Relaxed surfaces of Ni3MnPt4Co (Cm)

Miller indices refer to the conventional cell with roughly a = 4.7 Å, b = 8.1 Å, c = 6.5 Å, beta = 90.2°. A slab's termination, or an adsorbate's site, needn't be the most stable one. Unless it was free, the lattice is the bulk crystal's, which may come from another functional.

A (001) slab (2 Co, 2 Mn, 6 Ni and 8 Pt atoms, net moment 19.2 μB), relaxed in r2SCAN with the first 6 atoms held:
18
Lattice="4.6406 0 0 -2.3203 4.0486 0 0 0 24.9239" pbc="T T F"
Pt 3.855 1.343 11.309
Pt 1.534 2.706 11.309
Co 1.513 0 11.363
Mn 3.133 0 13.561
Pt 0.819 1.338 13.639
Pt -1.502 2.711 13.639
Mn 3.082 0 7.086
Pt 0.76 1.347 7.25
Pt 3.081 2.702 7.25
Ni 0.007 0 9.294
Ni 2.328 1.247 9.275
Ni 0.007 2.802 9.275
Ni 0.044 0 15.702
Ni 2.368 1.265 15.707
Ni 0.048 2.784 15.707
Co 1.604 0 17.663
Pt -0.718 1.344 17.722
Pt 1.602 2.705 17.722

A (201) slab (5 Co, 5 Mn, 15 Ni and 20 Pt atoms, net moment 49.7 μB), relaxed in r2SCAN with the first 9 atoms held:
45
Lattice="7.9282 0 0 3.7932 6.9619 0 0 0 23.1328" pbc="T T F"
Pt 9.12 2.27 11.514
Co 7.788 4.625 11.512
Pt 6.357 6.922 11.514
Pt 5.355 0.028 11.621
Mn 3.91 2.322 11.59
Ni 6.503 2.398 11.568
Ni 5.217 4.563 11.568
Pt 2.587 4.689 11.621
Ni 11.72 6.961 11.602
Mn 5.198 3.087 7.135
Pt 3.896 0.719 7.153
Pt 6.7 0.813 7.184
Pt 2.495 3.077 7.153
Co 9.122 5.418 7.242
Pt 3.92 5.494 7.184
Ni 1.319 0.784 7.336
Ni 7.789 3.115 7.376
Ni 6.462 5.349 7.376
Co 2.614 1.553 9.309
Ni 7.949 1.485 9.379
Pt 5.333 1.606 9.412
Pt 3.962 3.915 9.412
Ni 6.521 3.873 9.444
Pt 9.119 3.856 9.364
Pt 7.749 6.162 9.364
Mn 10.464 6.215 9.385
Ni 5.107 6.269 9.379
Ni 6.633 0.689 13.749
Co 1.264 0.751 13.715
Pt 7.753 3.034 13.686
Ni 5.183 3.078 13.732
Pt 6.374 5.356 13.686
Ni 3.778 5.495 13.749
Pt 3.96 0.788 13.811
Pt 2.586 3.1 13.811
Mn 9.093 5.401 13.788
Ni 5.296 1.609 15.768
Ni 3.947 3.881 15.768
Co 6.516 3.87 15.846
Ni 10.429 6.194 15.834
Pt 7.818 1.493 15.902
Pt 5.051 6.151 15.902
Mn 2.612 1.551 16.046
Pt 9.194 3.907 16.024
Pt 7.83 6.204 16.024

A (13-1) slab (5 Co, 5 Mn, 15 Ni and 20 Pt atoms, net moment 49.8 μB), relaxed in r2SCAN with the first 9 atoms held:
45
Lattice="7.9282 0 0 -3.8525 6.9451 0 0 0 23.1918" pbc="T T F"
Ni 4.048 5.371 11.522
Pt 6.722 0.7 11.568
Co 3.994 0.825 11.592
Pt 0.164 3.022 11.587
Ni 2.735 3.05 11.608
Pt 5.3 3.146 11.615
Mn 1.455 5.375 11.601
Pt -1.263 5.465 11.626
Ni 1.424 0.793 11.67
Pt 5.285 1.47 7.145
Mn 0.078 6.124 7.148
Pt -1.261 3.788 7.164
Pt 3.935 3.895 7.202
Pt -2.635 6.229 7.232
Ni 0.052 1.551 7.346
Ni 2.727 6.137 7.305
Co 2.58 1.626 7.385
Ni 1.397 3.757 7.355
Co 5.325 4.678 9.349
Pt 2.589 0.035 9.43
Ni 1.295 2.257 9.397
Mn 6.628 2.3 9.385
Pt 0.114 4.551 9.366
Ni -3.824 6.942 9.427
Pt 1.517 6.901 9.377
Pt 3.927 2.389 9.454
Ni 2.779 4.651 9.488
Ni 2.699 1.485 13.711
Mn 0.112 1.51 13.844
Pt 5.327 1.598 13.763
Pt 1.537 3.75 13.781
Co -1.233 3.881 13.779
Ni 4.135 3.882 13.83
Pt 2.9 6.105 13.803
Ni -2.479 6.161 13.779
Pt 0.082 6.19 13.81
Co 5.331 0.053 15.843
Ni 4.082 2.28 15.841
Ni -2.48 4.576 15.808
Ni 2.76 0.009 15.927
Pt 1.538 2.228 16.037
Pt -1.25 2.323 15.996
Mn 2.835 4.587 16.046
Pt 0.13 4.662 15.997
Pt -3.671 6.858 16.017
